Relaxed structures from a DFT study of interstitial H near the interface of amorphous HfO2 on amorphous InGaZnO4

They can include metastable forms and reference structures, such as a clean host or a free molecule. Learned potentials proposed many of the starting structures, and made any amorphous part.

A periodic cell (Ga20HHf40In20O160Zn20, charge +1), relaxed in r2SCAN:
261
Lattice="11 0 0 0 11 0 0 0 26.3517" pbc="T T T"
O 7.891 1.039 0.056
O 6.065 8.386 0.098
In 1.721 9.299 0.261
O 4.37 5.7 0.41
O 5.17 0.085 0.479
Ga 0.882 4.342 0.707
O 3.448 8.257 0.665
In 9.536 2.174 0.906
O 10.367 5.585 0.852
Zn 5.232 2.044 1
O 0.212 7.952 1.121
O 7.625 9.782 1.526
Zn 6.98 7.494 1.6
O 7.178 5.426 1.691
In 4.846 9.563 1.84
O 0.734 10.296 1.849
In 1.875 1.042 1.923
In 9.691 9.564 1.869
O 0.753 2.847 1.973
O 1.844 5.369 1.977
Zn 7.27 0.603 2.07
O 3.655 2.152 2.19
Ga 8.999 5.514 2.215
In 3.651 6.583 2.208
O 6.632 2.429 2.339
O 8.792 7.461 2.292
Ga 0.665 6.775 2.483
O 9.261 0.855 2.645
O 9.226 3.665 2.638
O 5.362 7.743 2.785
O 3.197 10.445 2.83
Zn 2.955 3.768 2.907
Zn 6.208 4.21 2.939
O 1.999 7.836 3.12
O 5.844 10.865 3.394
O 4.505 4.884 3.46
O 10.459 5.933 3.626
Ga 1.61 9.617 3.586
Zn 4.227 0.939 3.714
In 0.102 3.849 3.787
Zn 8.154 2.453 3.857
O 10.337 9.294 3.928
O 1.222 0.628 4.093
O 7.658 6.002 4.528
In 9.121 7.607 4.516
In 10.19 0.384 4.6
O 1.99 4.008 4.582
In 5.785 7.204 4.769
Ga 6.834 10.394 4.845
O 6.761 3.293 5.006
O 3.668 6.827 4.95
O 7.294 8.668 4.976
O 8.163 0.698 5.222
O 10.187 2.648 5.192
O 3.733 1.746 5.384
O 2.061 9.442 5.439
In 3.642 4.815 5.559
Ga 7.261 4.823 5.888
In 2.017 0.637 6.093
Zn 5.421 2.176 6.061
Ga 2.994 8.018 6.131
O 5.966 0.103 6.324
O 5.634 5.609 6.321
O 9.918 7.531 6.468
O 10.958 10.76 6.497
O 4.759 8.477 6.706
Zn 0.385 8.816 6.774
Ga 10.626 3.073 6.939
Ga 7.731 0.993 7.083
O 0.071 4.785 7.42
O 8.336 4.905 7.385
O 1.819 7.45 7.409
Ga 4.872 10.149 7.469
O 0.992 1.942 7.604
O 3.27 4.5 7.58
Ga 9.758 6.114 7.581
O 6.46 2.269 7.69
Zn 5.551 6.969 7.729
O 3.136 10.734 7.704
O 9.185 2.182 7.76
Zn 1.736 5.624 8.094
O 8.453 10.607 8.061
In 10.391 0.413 8.445
O 7.194 7.276 8.684
O 0.585 9.558 8.832
In 7.792 3.482 8.918
O 5.744 10.421 9.04
Zn 2.019 2.287 9.16
Ga 4.193 4.538 9.261
O 4.503 6.446 9.255
O 10.249 6.696 9.322
In 7.555 9.2 9.251
Ga 2.369 10.007 9.253
Zn 5.492 1.397 9.431
O 3.929 2.678 9.546
O 6.09 4.482 10.009
O 3.639 8.912 9.991
O 2.39 5.404 10.103
Ga 10.888 8.352 10.065
O 2.148 0.477 10.284
O 7.165 1.97 10.269
O 10.077 0.953 10.414
In 6.321 6.601 10.549
Ga 3.145 7.149 10.53
O 9.024 3.983 10.566
O 9.265 9.054 10.599
Ga 9.628 5.707 10.769
O 1.331 2.76 10.945
O 1.387 7.918 11.06
O 6.485 8.782 11.089
Ga 4.913 9.846 11.097
O 5.062 0.672 11.308
In 8.288 0.65 11.352
Zn 0.639 0.629 11.553
In 3.389 1.84 11.565
Ga 1.7 4.416 11.626
O 8.174 6.437 11.615
Zn 6.732 3.336 11.693
O 10.998 5.227 11.896
O 4.536 6.755 11.872
O 3.491 3.922 12.127
In 9.853 3.231 12.415
In 8.565 8.453 12.541
O 0.286 9.973 12.561
O 4.218 9.412 12.777
O 7.914 2.174 12.881
Ga 4.446 5.237 12.876
Ga 1.05 8.343 12.945
O 8.081 10.513 13.031
O 6.17 4.529 13.137
O 10.771 1.576 13.202
O 2.65 1.027 13.326
O 10.383 7.497 13.337
O 2.01 6.715 13.434
Zn 5.508 8.25 13.474
O 1.185 3.934 13.581
Zn 7.758 5.792 13.672
O 7.207 7.625 13.839
Zn 10.255 10.731 13.939
O 9.389 4.603 13.962
Hf 0.217 5.737 14.098
Zn 3.268 10.329 14.135
Hf 1.43 2.139 14.447
Hf 7.425 0.987 14.618
O 4.247 5.53 14.708
O 1.838 8.872 14.736
O 5.655 2.271 15.065
Hf 2.979 7.154 15.256
O 4.712 8.22 15.326
Hf 5.667 4.254 15.371
O 8.968 10.901 15.393
O 0.666 0.334 15.509
O 7.343 5.207 15.632
O 8.436 2.378 15.714
O 6.091 10.848 15.726
O 2.887 2.633 15.836
O 1.639 5.674 15.813
O 0.116 2.811 15.94
O 10.186 6.041 15.881
O 3.348 10.741 16.043
Hf 9.168 4.299 16.168
Hf 4.516 1.268 16.503
Hf 10.003 1.181 16.566
Hf 1.302 9.76 16.693
Hf 5.842 9.054 16.762
O 7.512 8.055 16.94
O 2.395 7.883 17.134
O 10.79 8.295 17.115
O 5.409 4.311 17.328
Hf 1.754 3.39 17.449
Hf 0.572 6.436 17.406
O 10.865 4.373 17.635
O 10.484 10.642 17.823
O 8.293 4.652 17.945
O 5.088 7.438 17.934
O 5.866 1.508 18.031
Hf 9.039 8.785 18.137
O 3.474 2.285 18.246
Hf 6.738 6.137 18.184
O 9.326 1.997 18.309
O 2.254 10.309 18.336
O 2.078 5.194 18.52
O 5.095 9.968 18.509
O 7.947 10.431 18.556
O 1.031 2.046 18.679
Hf 3.533 8.549 18.988
Hf 5.244 3.22 19.082
O 8.111 7.223 19.223
Hf 9.832 3.791 19.282
O 10.579 6.194 19.302
Hf 6.322 0.265 19.742
Hf 9.679 0.437 19.65
Hf 2.55 0.865 19.661
O 5.814 5.288 19.731
O 1.666 7.839 19.701
O 9.986 9.047 19.961
O 6.816 2.557 20.189
Hf 1.376 5.84 20.341
O 4.56 1.337 20.396
O 3.895 3.999 20.544
O 8.625 4.79 20.504
O 0.553 0.239 20.62
O 4.262 7.641 20.646
O 3.01 9.974 20.613
H 3.042 3.55 20.719
O 0.436 4.081 20.706
O 9.693 2.238 20.78
O 8.105 0.196 20.923
Hf 9.258 6.678 20.911
Hf 0.789 9.175 21.053
O 2.321 2.128 21.363
O 5.985 9.94 21.434
Hf 4.667 5.805 21.596
O 0.151 7.056 21.747
Hf 7.58 3.564 21.757
Hf 0.394 2.281 21.868
O 7.929 7.826 21.869
O 2.546 5.968 21.965
Hf 4.186 9.213 22.24
O 6.493 5.193 22.272
Hf 4.189 2.197 22.396
Hf 7.909 9.784 22.389
O 2.089 8.707 22.597
O 10.091 9.579 22.553
O 8.936 5.587 22.839
O 4.029 0.207 22.868
O 6.187 2.403 22.868
O 5.09 7.364 23.047
O 4.137 4.221 23.113
O 8.72 2.888 23.298
O 0.631 0.827 23.432
Hf 1.523 6.979 23.447
O 0.412 3.408 23.522
Hf 7.256 6.711 23.555
O 8.515 0.102 24.009
O 7.242 8.756 24.099
O 3.306 2.091 24.327
Hf 9.684 4.423 24.38
Hf 10.409 10.423 24.372
O 3.979 9.234 24.5
O 6.114 0.306 24.58
Hf 7.32 1.987 24.605
O 0.091 6.029 24.585
O 2.969 6.312 24.652
Hf 4.122 0.189 24.933
O 5.884 5.817 24.861
O 0.619 8.628 24.883
Hf 1.2 2.055 25.001
Hf 3.992 4.334 25.113
O 8.493 6.342 25.234
Hf 4.581 7.393 25.339
O 8.235 3.603 25.649
O 5.569 3.073 25.718
Hf 7.278 10.009 25.784
O 10.793 0.807 25.902
O 10.75 3.33 25.919
Hf 10.153 7.274 25.866
O 9.303 9.247 25.892
O 2.261 3.697 25.976
O 2.371 0.366 26.122
Zn 6.805 4.802 26.262

A periodic cell (Ga20HHf40In20O160Zn20, charge +1), relaxed in r2SCAN:
261
Lattice="11 0 0 0 11 0 0 0 26.3517" pbc="T T T"
O 7.806 1.059 0.059
O 6.005 8.407 0.127
In 1.683 9.329 0.236
O 4.326 5.729 0.448
O 5.134 0.088 0.457
Ga 0.828 4.358 0.725
O 3.395 8.282 0.684
In 9.458 2.21 0.892
O 10.333 5.616 0.911
Zn 5.197 2.029 1.001
O 0.188 7.977 1.121
O 7.585 9.795 1.548
Zn 6.959 7.559 1.638
O 7.149 5.472 1.728
In 4.799 9.583 1.833
O 0.708 10.316 1.848
In 1.842 1.062 1.912
In 9.663 9.598 1.876
O 0.715 2.862 1.986
O 1.811 5.379 1.994
Zn 7.233 0.614 2.083
O 3.624 2.166 2.195
In 3.611 6.613 2.242
O 6.599 2.444 2.335
Ga 8.961 5.543 2.284
O 8.777 7.496 2.315
Ga 0.626 6.786 2.477
O 9.226 0.882 2.646
O 9.193 3.688 2.67
O 5.328 7.774 2.808
O 3.167 10.464 2.837
Zn 2.918 3.788 2.897
Zn 6.165 4.22 2.902
O 1.957 7.841 3.145
O 5.815 10.884 3.407
O 4.482 4.882 3.463
Ga 1.584 9.63 3.589
Zn 4.195 0.959 3.72
O 10.441 5.955 3.66
Zn 8.121 2.458 3.848
In 0.084 3.866 3.801
O 10.329 9.324 3.937
O 1.217 0.631 4.105
O 7.675 6.009 4.529
In 9.125 7.634 4.54
In 10.188 0.409 4.609
O 1.978 4.005 4.595
In 5.784 7.199 4.77
Ga 6.823 10.398 4.839
O 6.761 3.282 5.028
O 3.661 6.809 4.952
O 7.288 8.673 4.986
O 8.164 0.69 5.229
O 10.211 2.642 5.214
O 3.737 1.752 5.409
O 2.058 9.436 5.449
In 3.651 4.79 5.555
Ga 7.279 4.821 5.882
In 2.026 0.628 6.1
Zn 5.434 2.163 6.084
Ga 2.995 8.006 6.128
O 5.977 0.095 6.337
O 5.649 5.606 6.313
O 9.932 7.538 6.489
O 10.967 10.759 6.51
O 4.766 8.458 6.704
Zn 0.403 8.817 6.779
Ga 10.663 3.062 6.955
Ga 7.757 0.974 7.088
O 0.104 4.776 7.431
O 8.369 4.889 7.373
O 1.841 7.44 7.429
Ga 4.89 10.127 7.47
O 1.022 1.924 7.639
O 3.308 4.465 7.584
Ga 9.787 6.102 7.582
O 6.493 2.243 7.709
Zn 5.571 6.957 7.727
O 3.159 10.723 7.71
O 9.219 2.164 7.768
Zn 1.779 5.602 8.091
O 8.481 10.605 8.093
In 10.421 0.409 8.459
O 7.231 7.25 8.667
In 7.835 3.461 8.915
O 0.62 9.555 8.857
O 5.775 10.376 9.039
Zn 2.099 2.232 9.17
In 7.598 9.165 9.247
Ga 2.414 9.966 9.25
Ga 4.249 4.485 9.26
O 4.556 6.396 9.257
O 10.297 6.678 9.326
Zn 5.559 1.356 9.435
O 3.992 2.622 9.542
O 6.152 4.443 9.996
O 3.687 8.857 9.955
O 2.438 5.361 10.099
Ga 10.938 8.324 10.074
O 2.251 0.415 10.33
O 7.23 1.934 10.287
O 10.129 0.951 10.443
O 9.105 3.944 10.537
In 6.384 6.554 10.534
Ga 3.196 7.106 10.515
O 9.319 9.051 10.615
Ga 9.711 5.66 10.766
O 1.405 2.691 10.966
O 1.436 7.862 11.069
O 6.536 8.744 11.085
Ga 4.952 9.795 11.076
O 5.156 0.613 11.314
In 8.329 0.574 11.349
Zn 0.701 0.573 11.522
In 3.483 1.764 11.601
Ga 1.798 4.355 11.617
O 8.249 6.402 11.585
Zn 6.824 3.283 11.707
O 0.077 5.144 11.891
O 4.586 6.71 11.865
O 3.613 3.864 12.042
In 9.975 3.147 12.352
In 8.628 8.418 12.555
O 0.436 9.949 12.593
O 4.214 9.333 12.727
O 8.085 2.132 12.866
Ga 4.512 5.18 12.853
Ga 1.111 8.281 12.956
O 6.244 4.507 13.098
O 8.239 10.48 13.072
O 10.986 1.553 13.207
O 10.447 7.431 13.305
Zn 5.514 8.143 13.402
O 2.963 1.038 13.506
O 2.05 6.672 13.5
O 1.387 3.925 13.564
Zn 7.832 5.748 13.591
O 7.237 7.573 13.788
O 9.467 4.538 13.922
Zn 10.462 10.724 13.992
Hf 0.268 5.648 14.088
Zn 3.285 10.177 14.152
Hf 1.575 2.13 14.452
Hf 7.673 0.969 14.631
O 4.238 5.414 14.679
O 1.841 8.818 14.799
O 5.878 2.286 14.938
O 4.712 8.059 15.237
Hf 5.728 4.241 15.35
Hf 2.977 7.043 15.32
O 9.239 10.972 15.435
O 0.877 0.338 15.592
O 7.386 5.227 15.55
O 6.318 10.848 15.692
O 8.606 2.384 15.778
O 0.251 2.901 15.83
O 10.237 6.038 15.838
O 1.67 5.51 15.921
O 3.032 2.55 15.997
Hf 9.157 4.335 16.146
O 3.76 10.452 16.055
Hf 4.676 1.19 16.2
Hf 10.249 1.282 16.699
Hf 5.624 9.109 16.703
Hf 1.172 9.652 16.746
O 7.343 8.138 16.96
O 2.259 7.811 17.147
O 10.653 8.266 17.15
O 5.448 4.402 17.296
Hf 1.709 3.514 17.363
Hf 0.504 6.434 17.459
O 10.792 4.337 17.642
O 5.406 1.579 17.947
O 8.239 4.722 17.915
O 4.908 7.431 17.854
O 10.402 10.606 17.882
Hf 6.647 6.226 18.114
Hf 8.899 8.845 18.141
O 1.034 1.818 18.204
O 2.251 10.257 18.27
O 9.327 2.035 18.358
O 1.979 5.282 18.582
O 5.065 9.88 18.593
O 7.851 10.516 18.614
O 3.159 2.895 18.799
Hf 3.443 8.5 19.012
Hf 5.244 3.363 19.114
O 8.013 7.263 19.201
Hf 9.688 3.877 19.309
O 10.454 6.146 19.313
H 2.936 3.357 19.635
Hf 9.487 0.475 19.681
Hf 2.399 0.81 19.661
O 5.758 5.395 19.68
O 1.528 7.838 19.697
Hf 6.131 0.205 19.826
O 9.848 8.98 19.995
O 6.775 2.505 20.085
O 4.415 1.232 20.356
Hf 1.251 5.847 20.398
O 0.412 0.262 20.551
O 0.372 4.021 20.619
O 8.493 4.841 20.556
O 2.829 9.965 20.618
O 4.141 7.631 20.678
O 9.528 2.293 20.832
O 4.218 3.853 20.835
Hf 9.141 6.754 20.915
O 7.962 0.224 20.999
Hf 0.666 9.171 21.064
O 2.168 2.061 21.328
O 5.869 9.928 21.457
Hf 4.604 5.756 21.638
Hf 7.463 3.501 21.734
O 0.054 7.064 21.757
Hf 0.277 2.287 21.876
O 7.787 7.86 21.871
O 2.451 5.938 21.992
Hf 4.037 2.326 22.318
O 6.45 5.193 22.294
Hf 4.054 9.225 22.274
Hf 7.812 9.805 22.44
O 1.979 8.702 22.607
O 9.993 9.593 22.562
O 3.928 0.224 22.837
O 6.07 2.397 22.835
O 8.901 5.696 22.881
O 5.011 7.392 23.096
O 4.063 4.303 23.226
O 8.58 2.947 23.322
O 0.524 0.847 23.431
O 0.308 3.44 23.505
Hf 1.451 6.974 23.481
Hf 7.183 6.724 23.566
O 8.447 0.11 24.041
O 7.187 8.756 24.144
O 3.172 2.117 24.272
Hf 9.599 4.456 24.386
Hf 10.33 10.441 24.393
O 6.051 0.303 24.546
O 3.88 9.272 24.513
Hf 7.184 2.03 24.626
O 0.02 6.042 24.625
O 2.885 6.367 24.713
Hf 4.051 0.253 24.871
O 5.824 5.837 24.891
O 0.54 8.642 24.89
Hf 1.13 2.085 24.994
Hf 3.954 4.363 25.192
O 8.418 6.325 25.295
Hf 4.521 7.432 25.346
O 5.491 3.021 25.688
O 8.174 3.609 25.695
Hf 7.204 10.038 25.803
O 10.723 0.833 25.911
O 10.689 3.371 25.922
Hf 10.089 7.293 25.903
O 9.24 9.262 25.922
O 2.205 3.701 26.002
O 2.314 0.405 26.108
Zn 6.868 4.945 26.261

A periodic cell (Ga20HHf40In20O160Zn20, charge -1), relaxed in r2SCAN:
261
Lattice="11 0 0 0 11 0 0 0 26.3517" pbc="T T T"
O 7.828 1.054 0.079
O 6.02 8.418 0.138
In 1.705 9.321 0.222
O 5.16 0.095 0.479
O 4.367 5.723 0.471
Ga 0.867 4.356 0.72
O 3.411 8.273 0.7
In 9.49 2.204 0.861
O 10.381 5.632 0.935
Zn 5.225 2.03 0.992
O 0.194 7.989 1.121
Zn 6.975 7.544 1.621
O 7.61 9.786 1.561
O 7.177 5.463 1.703
In 4.819 9.574 1.829
In 1.867 1.058 1.877
In 9.684 9.591 1.861
O 0.729 10.312 1.854
O 0.755 2.867 1.996
O 1.836 5.377 2.002
Zn 7.253 0.614 2.07
O 3.646 2.164 2.192
In 3.621 6.618 2.236
Ga 8.983 5.537 2.272
O 8.784 7.481 2.33
O 6.599 2.441 2.365
Ga 0.628 6.777 2.462
O 9.24 0.899 2.649
O 9.213 3.688 2.655
Zn 6.16 4.234 2.845
O 5.35 7.763 2.812
O 3.189 10.462 2.839
Zn 2.927 3.782 2.893
O 1.955 7.833 3.149
O 5.834 10.877 3.405
O 4.497 4.873 3.473
Ga 1.6 9.631 3.572
Zn 4.218 0.96 3.709
O 10.457 5.95 3.67
Zn 8.13 2.467 3.832
In 0.096 3.861 3.794
O 10.324 9.321 3.933
O 1.225 0.636 4.099
O 7.678 5.996 4.54
In 9.131 7.626 4.534
In 10.195 0.406 4.592
O 1.987 3.998 4.598
In 5.796 7.185 4.77
Ga 6.837 10.388 4.835
O 3.673 6.804 4.946
O 7.294 8.662 4.999
O 6.793 3.254 5.063
O 8.176 0.672 5.234
O 10.202 2.648 5.204
O 3.75 1.751 5.402
O 2.07 9.438 5.434
In 3.657 4.785 5.555
Ga 7.282 4.808 5.891
In 2.033 0.627 6.083
Zn 5.447 2.154 6.08
Ga 3 8.005 6.112
O 5.976 0.088 6.326
O 5.652 5.596 6.321
O 9.925 7.53 6.489
O 10.972 10.747 6.497
O 4.766 8.452 6.704
Zn 0.401 8.806 6.774
Ga 10.649 3.064 6.945
Ga 7.759 0.967 7.085
O 0.093 4.776 7.431
O 8.362 4.885 7.39
O 1.835 7.435 7.399
Ga 4.89 10.124 7.464
O 1.019 1.928 7.596
O 3.298 4.483 7.582
Ga 9.775 6.103 7.594
O 6.49 2.226 7.722
Zn 5.575 6.954 7.731
O 3.156 10.714 7.695
O 9.214 2.161 7.766
Zn 1.765 5.611 8.096
O 8.478 10.586 8.072
In 10.42 0.392 8.439
O 7.228 7.252 8.676
O 0.61 9.527 8.84
In 7.825 3.453 8.932
O 5.772 10.38 9.03
Zn 2.073 2.266 9.132
Ga 2.397 9.973 9.238
Ga 4.237 4.505 9.262
O 4.545 6.415 9.26
O 10.288 6.677 9.332
In 7.589 9.171 9.26
Zn 5.551 1.361 9.435
O 3.98 2.639 9.513
O 6.135 4.452 9.989
O 3.665 8.875 9.968
O 2.419 5.39 10.089
Ga 10.926 8.331 10.091
O 2.186 0.439 10.276
O 7.218 1.934 10.307
O 10.123 0.917 10.406
Ga 3.184 7.119 10.534
O 9.078 3.951 10.56
In 6.367 6.565 10.553
O 9.296 9.03 10.614
Ga 9.679 5.674 10.777
O 1.402 2.741 10.907
O 1.425 7.874 11.082
O 6.509 8.75 11.079
Ga 4.939 9.81 11.082
O 5.093 0.634 11.286
In 8.356 0.599 11.377
Zn 0.684 0.561 11.536
In 3.428 1.811 11.545
Ga 1.762 4.386 11.615
O 8.224 6.417 11.601
Zn 6.789 3.278 11.725
O 0.047 5.178 11.895
O 4.571 6.723 11.87
O 3.587 3.903 12.042
In 9.922 3.199 12.415
In 8.635 8.416 12.578
O 0.31 9.906 12.551
O 4.233 9.366 12.748
O 8.029 2.13 12.9
Ga 4.504 5.198 12.875
Ga 1.081 8.282 12.977
O 10.896 1.546 13.134
O 6.226 4.503 13.105
O 8.151 10.467 13.059
O 2.755 0.997 13.33
O 10.428 7.422 13.353
O 1.325 3.912 13.528
O 2.043 6.655 13.482
Zn 5.529 8.209 13.461
Zn 7.792 5.747 13.668
O 7.23 7.579 13.81
O 9.436 4.583 13.949
Zn 10.379 10.716 13.983
Hf 0.276 5.653 14.13
Zn 3.258 10.241 14.118
Hf 1.51 2.115 14.433
Hf 7.575 0.964 14.659
O 4.289 5.488 14.697
O 1.857 8.812 14.744
O 5.79 2.258 14.99
Hf 3.008 7.095 15.301
O 4.719 8.177 15.291
O 0.747 0.304 15.439
Hf 5.694 4.216 15.413
O 9.122 10.942 15.434
O 7.375 5.162 15.606
O 0.113 2.942 15.719
O 6.147 10.821 15.686
O 8.52 2.365 15.785
O 3.029 2.625 15.809
O 1.713 5.556 15.905
O 10.264 6.012 15.898
O 3.39 10.641 16.03
Hf 9.211 4.281 16.18
Hf 4.609 1.174 16.314
Hf 10.217 1.257 16.659
Hf 1.323 9.761 16.727
Hf 5.813 9.012 16.779
O 7.537 8.147 16.89
O 2.393 7.863 17.142
O 10.807 8.29 17.15
Hf 1.789 3.442 17.333
O 5.39 4.299 17.343
Hf 0.597 6.434 17.483
O 10.89 4.288 17.671
O 1.077 1.621 17.753
O 8.309 4.676 17.943
O 5.083 7.385 17.883
O 10.387 10.6 17.884
O 5.542 1.483 17.991
Hf 9.029 8.83 18.138
Hf 6.7 6.102 18.224
O 9.402 2.066 18.347
O 2.262 10.264 18.368
O 5.101 9.873 18.545
O 3.168 2.631 18.579
O 2.046 5.238 18.601
O 7.895 10.472 18.622
Hf 3.487 8.541 19.041
Hf 5.069 3.248 19.171
O 8.044 7.242 19.193
Hf 9.777 3.906 19.35
O 10.52 6.132 19.299
Hf 2.289 1.002 19.613
Hf 9.494 0.512 19.666
O 5.752 5.298 19.732
O 1.585 7.808 19.677
Hf 6.156 0.242 19.8
H 0.781 2.306 19.823
O 9.908 8.849 20.014
O 6.736 2.471 20.092
O 4.441 1.28 20.352
Hf 1.341 5.825 20.413
O 8.503 4.873 20.546
O 0.351 0.179 20.583
O 2.875 9.935 20.644
O 4.197 7.607 20.671
O 9.47 2.334 20.829
O 4.134 3.845 20.876
O 0.263 4.216 20.887
Hf 9.213 6.783 20.909
O 7.987 0.222 20.994
Hf 0.747 9.146 21.045
O 5.893 9.925 21.438
O 2.242 1.923 21.519
Hf 4.645 5.723 21.647
Hf 7.505 3.468 21.673
Hf 0.323 2.285 21.777
O 0.131 7.088 21.764
O 7.803 7.85 21.858
O 2.516 5.954 22.026
Hf 4.072 2.317 22.336
O 6.498 5.173 22.309
Hf 4.085 9.232 22.257
Hf 7.823 9.795 22.426
O 2.012 8.714 22.641
O 9.969 9.563 22.585
O 6.13 2.386 22.849
O 4.004 0.206 22.862
O 8.965 5.738 22.893
O 5.041 7.385 23.11
O 8.62 2.956 23.295
O 4.118 4.295 23.264
O 0.511 0.84 23.425
O 0.357 3.415 23.511
Hf 1.489 6.978 23.48
Hf 7.22 6.714 23.552
O 8.459 0.134 24.044
O 7.213 8.758 24.147
O 3.221 2.099 24.318
Hf 9.67 4.431 24.33
Hf 10.348 10.446 24.364
O 3.896 9.259 24.541
O 6.08 0.303 24.573
Hf 7.242 2.018 24.592
O 0.064 6.038 24.634
O 2.913 6.363 24.743
Hf 4.083 0.237 24.881
O 5.862 5.843 24.903
O 0.556 8.644 24.892
Hf 1.15 2.094 24.952
Hf 3.996 4.358 25.216
O 8.441 6.334 25.312
Hf 4.552 7.426 25.332
O 5.555 3.046 25.714
O 8.243 3.587 25.672
Hf 7.234 10.036 25.803
O 10.752 0.849 25.916
O 10.733 3.389 25.923
Hf 10.113 7.289 25.886
O 9.262 9.268 25.93
O 2.248 3.689 26.019
O 2.341 0.372 26.122
Zn 6.927 4.914 26.226
